Relaxed structures: Pnma Ba3GeO(010) on I4/mmm Sr4As2O(001)

2 cells of Ba3GeO(010) on 5 of Sr4As2O(001), with [10-1] along [2-10]; the film is strained by +1.9% and +0.9% in the plane and −1.0% along its normal. The learned potential PET-MAD placed the film on the substrate, for up to three pairs of terminations. DFT then relaxed up to 6 Å on each side of the interface, with the rest of the substrate held and the rest of the film rigid, and the same atoms of each slab alone.

The interface (30 As, 60 Ba, 20 Ge, 35 O and 60 Sr atoms), relaxed in r2SCAN+rVV10:
205
Lattice="4.8388 9.6777 0 -9.6777 4.8388 0 0 0 64" pbc="T T F"
Sr 0.001 0.007 6.9
Sr -4.838 4.846 6.9
Sr 0.001 4.846 6.9
Sr -4.838 9.684 6.9
Sr 0.001 9.684 6.9
As -2.423 2.415 7.434
As -7.262 7.254 7.434
As -2.423 7.254 7.434
As 2.415 7.254 7.434
As -2.423 12.093 7.434
O -4.839 4.838 9.504
O 0 4.838 9.504
O -4.839 9.676 9.504
O 0 9.676 9.504
O 4.839 9.676 9.504
Sr -4.842 2.42 9.633
Sr -0.003 2.42 9.633
Sr -7.26 4.838 9.63
Sr -2.421 4.838 9.63
Sr 2.418 4.838 9.63
Sr -4.842 7.259 9.633
Sr -0.003 7.259 9.633
Sr -2.421 9.677 9.63
Sr 2.418 9.677 9.63
Sr -4.841 12.098 9.633
As -2.419 2.419 11.889
As -7.258 7.258 11.889
As -2.419 7.258 11.889
As 2.419 7.258 11.889
As -2.419 12.097 11.889
Sr 0 0 12.499
Sr -4.839 4.839 12.499
Sr 0 4.839 12.499
Sr -4.839 9.678 12.499
Sr 0 9.678 12.499
Sr -2.419 2.419 15.001
Sr -7.258 7.258 15.001
Sr -2.419 7.258 15.001
Sr 2.419 7.258 15.001
Sr -2.419 12.097 15.001
As 0 0 15.611
As -4.839 4.839 15.611
As 0 4.839 15.611
As -4.839 9.678 15.611
As 0 9.678 15.611
Sr -4.839 2.419 17.826
O -2.419 2.419 17.826
Sr 0 2.419 17.826
Sr -7.258 4.839 17.826
Sr -2.419 4.839 17.826
Sr 2.419 4.839 17.826
O -7.258 7.258 17.826
Sr -4.839 7.258 17.826
O -2.419 7.258 17.826
Sr 0 7.258 17.826
O 2.419 7.258 17.826
Sr -2.419 9.678 17.826
Sr 2.419 9.678 17.826
Sr -4.839 12.097 17.826
O -2.419 12.097 17.826
As 0 0 20.04
As -4.839 4.839 20.04
As 0 4.839 20.04
As -4.839 9.678 20.04
As 0 9.678 20.04
Sr -2.419 2.419 20.65
Sr -7.258 7.258 20.65
Sr -2.419 7.258 20.65
Sr 2.419 7.258 20.65
Sr -2.419 12.097 20.65
Sr 0 0 23.152
Sr -4.839 4.839 23.152
Sr 0 4.839 23.152
Sr -4.839 9.678 23.152
Sr 0 9.678 23.152
As -2.419 2.419 23.762
As -7.258 7.258 23.762
As -2.419 7.258 23.762
As 2.419 7.258 23.762
As -2.419 12.097 23.762
O -0.018 9.662 25.703
O 0.014 4.867 25.775
Sr -7.275 4.851 25.922
Sr 2.405 4.851 25.889
Sr -4.81 7.242 25.893
Sr 0.005 12.066 25.92
Sr -0.032 2.466 26.012
Sr -2.389 9.669 26.003
Sr 2.363 9.651 25.99
Sr -4.832 12.088 25.958
O -0.025 0.022 26.106
O -4.834 4.826 26.096
Sr -2.371 4.847 26.07
Sr 0.005 7.273 26.12
O -4.831 9.654 26.067
As -7.217 7.25 28.119
As -2.454 12.187 28.148
As -2.511 2.351 28.217
As -2.453 7.24 28.299
As 2.582 7.223 28.255
Sr -4.916 4.811 28.614
Sr -4.946 9.549 28.621
Sr 4.743 9.656 28.612
Sr 0.526 4.981 29.191
Sr -0.231 10.115 29.277
O 0.498 3.793 31.211
O -1.47 10.236 31.231
Ba -1.874 3.184 31.306
Ba -3.455 11.767 31.311
Ba -7.245 7.058 31.355
Ba -2.253 7.954 31.608
Ge -5.023 9.19 33.349
Ge -7.63 4.453 33.556
Ba 1.112 4.462 33.599
Ba 2.764 8.575 33.571
Ba -0.853 10.952 33.627
Ba -4.523 5.697 33.831
Ge -0.236 7.304 34.138
Ge -2.71 2.269 34.205
Ba -4.205 11.697 35.748
Ba 0.03 1.077 35.806
Ba -2.567 8.372 36.025
Ba -1.699 4.576 36.121
O 3.331 8.437 36.165
O -4.099 6 36.335
O 0.852 3.665 36.361
O -1.634 10.867 36.365
Ba -5.579 3.757 36.734
Ba 1.679 6.177 36.734
Ba -6.266 7.552 36.743
Ba 0.993 9.971 36.743
Ge -2.937 2.596 38.993
Ba 0.325 3.308 38.993
Ge -7.686 5.021 38.992
Ba -3.447 6.059 38.993
Ge -0.428 7.44 38.992
Ba 3.812 8.478 38.993
Ge -5.357 9.854 38.993
Ba -2.095 10.566 38.993
Ba -5.579 3.759 41.249
Ba 1.679 6.178 41.249
Ba -6.26 7.557 41.243
Ba 0.999 9.976 41.243
O 0.823 3.584 41.64
O -4.014 6 41.643
O 3.244 8.419 41.643
O -1.596 10.842 41.64
Ba -0.036 0.989 42.034
Ba -1.768 4.441 42.041
Ba -2.455 8.248 42.034
Ba -4.187 11.7 42.041
Ge -2.671 2.143 44.291
Ba 1.325 3.861 44.289
Ge -7.613 4.561 44.292
Ba -4.587 5.943 44.289
Ge -0.355 6.981 44.292
Ba 2.671 8.362 44.289
Ge -5.091 9.402 44.291
Ba -1.095 11.119 44.289
Ba -0.043 0.99 46.544
Ba -1.768 4.446 46.539
Ba -2.462 8.248 46.544
Ba -4.188 11.704 46.539
O 0.827 3.582 46.939
O -4.018 5.996 46.935
O 3.24 8.416 46.935
O -1.592 10.841 46.939
Ba -5.579 3.757 47.328
Ba 1.679 6.177 47.328
Ba -6.266 7.552 47.337
Ba 0.993 9.971 47.337
Ge -2.937 2.596 49.586
Ba 0.325 3.308 49.586
Ge -7.686 5.021 49.585
Ba -3.447 6.059 49.586
Ge -0.428 7.44 49.585
Ba 3.812 8.478 49.586
Ge -5.357 9.854 49.586
Ba -2.095 10.566 49.586
Ba -5.579 3.759 51.842
Ba 1.679 6.178 51.842
Ba -6.26 7.557 51.837
Ba 0.999 9.976 51.837
O 0.907 3.599 52.232
O -1.512 10.858 52.232
O -4.078 5.967 52.324
O 3.18 8.387 52.324
Ba -0.009 1.033 52.651
Ba -1.709 4.453 52.669
Ba -2.428 8.291 52.651
Ba -4.129 11.711 52.669
Ge -7.642 4.496 54.785
Ge -0.384 6.916 54.785
Ge -2.419 2.11 54.867
Ba -4.73 5.951 54.856
Ba 2.528 8.37 54.856
Ge -4.839 9.368 54.867
Ba 1.612 4.012 55.048
Ba -0.807 11.271 55.048
Ba -1.55 4.467 56.973
Ba -3.969 11.726 56.973
Ba 0.092 1.091 57.068
O 0.459 3.342 57.131
Ba -2.327 8.349 57.068
O -1.96 10.6 57.131

The strained slab of Pnma Ba3GeO(010) alone (60 Ba, 20 Ge and 20 O atoms), relaxed in r2SCAN+rVV10:
100
Lattice="4.8388 9.6777 0 -9.6777 4.8388 0 0 0 40.32" pbc="T T F"
Ba -1.675 3.064 7.202
Ba -7.22 6.567 7.237
O 0.613 3.098 7.444
O -2.039 10.405 7.386
Ba -2.153 8.097 7.479
Ba -4.021 11.569 7.465
Ba -0.935 11.116 9.538
Ba 1.209 4.296 9.57
Ge -5.043 9.082 9.562
Ge -7.646 4.373 9.679
Ba 2.73 8.669 9.672
Ba -4.441 5.713 9.83
Ge -0.246 7.254 10.019
Ge -2.681 2.336 10.101
Ba 0.032 1.098 11.836
Ba -4.201 11.698 11.815
Ba -2.521 8.378 11.978
Ba -1.677 4.587 12.089
O 3.269 8.479 12.208
O -4.066 5.998 12.335
O 0.87 3.669 12.353
O -1.63 10.884 12.358
Ba -5.585 3.789 12.719
Ba 1.673 6.208 12.719
Ba -6.272 7.583 12.728
Ba 0.987 10.002 12.728
Ge -2.944 2.627 14.978
Ba 0.319 3.339 14.977
Ge -7.692 5.052 14.977
Ba -3.453 6.09 14.978
Ge -0.434 7.472 14.977
Ba 3.806 8.51 14.978
Ge -5.363 9.886 14.978
Ba -2.101 10.598 14.977
Ba -5.585 3.79 17.234
Ba 1.673 6.21 17.234
Ba -6.266 7.588 17.228
Ba 0.993 10.008 17.228
O 0.817 3.615 17.625
O -4.021 6.031 17.628
O 3.238 8.45 17.628
O -1.602 10.873 17.625
Ba -0.042 1.02 18.019
Ba -1.774 4.473 18.025
Ba -2.462 8.279 18.019
Ba -4.193 11.731 18.025
Ge -2.677 2.175 20.276
Ba 1.319 3.892 20.274
Ge -7.62 4.593 20.276
Ba -4.593 5.974 20.273
Ge -0.361 7.012 20.276
Ba 2.665 8.393 20.273
Ge -5.097 9.433 20.276
Ba -1.101 11.15 20.274
Ba -0.049 1.021 22.529
Ba -1.774 4.477 22.524
Ba -2.468 8.28 22.529
Ba -4.194 11.735 22.524
O 0.821 3.614 22.924
O -4.024 6.028 22.92
O 3.234 8.447 22.92
O -1.598 10.872 22.924
Ba -5.585 3.789 23.312
Ba 1.673 6.208 23.312
Ba -6.272 7.583 23.321
Ba 0.987 10.002 23.321
Ge -2.944 2.627 25.571
Ba 0.319 3.339 25.57
Ge -7.692 5.052 25.57
Ba -3.453 6.09 25.571
Ge -0.434 7.472 25.57
Ba 3.806 8.51 25.571
Ge -5.363 9.886 25.571
Ba -2.101 10.598 25.57
Ba -5.585 3.79 27.827
Ba 1.673 6.21 27.827
Ba -6.266 7.588 27.821
Ba 0.993 10.008 27.821
O 0.901 3.631 28.217
O -1.518 10.889 28.217
O -4.084 5.999 28.308
O 3.174 8.418 28.308
Ba -0.015 1.065 28.635
Ba -2.435 8.323 28.635
Ba -1.716 4.484 28.654
Ba -4.135 11.742 28.654
Ge -7.648 4.528 30.769
Ba -4.736 5.982 30.84
Ge -0.39 6.947 30.769
Ba 2.522 8.401 30.84
Ge -2.425 2.141 30.851
Ge -4.845 9.4 30.851
Ba 1.606 4.044 31.032
Ba -0.813 11.302 31.032
Ba -1.556 4.499 32.957
Ba -3.975 11.757 32.957
Ba 0.086 1.122 33.053
O 0.453 3.373 33.115
Ba -2.333 8.38 33.053
O -1.966 10.631 33.115
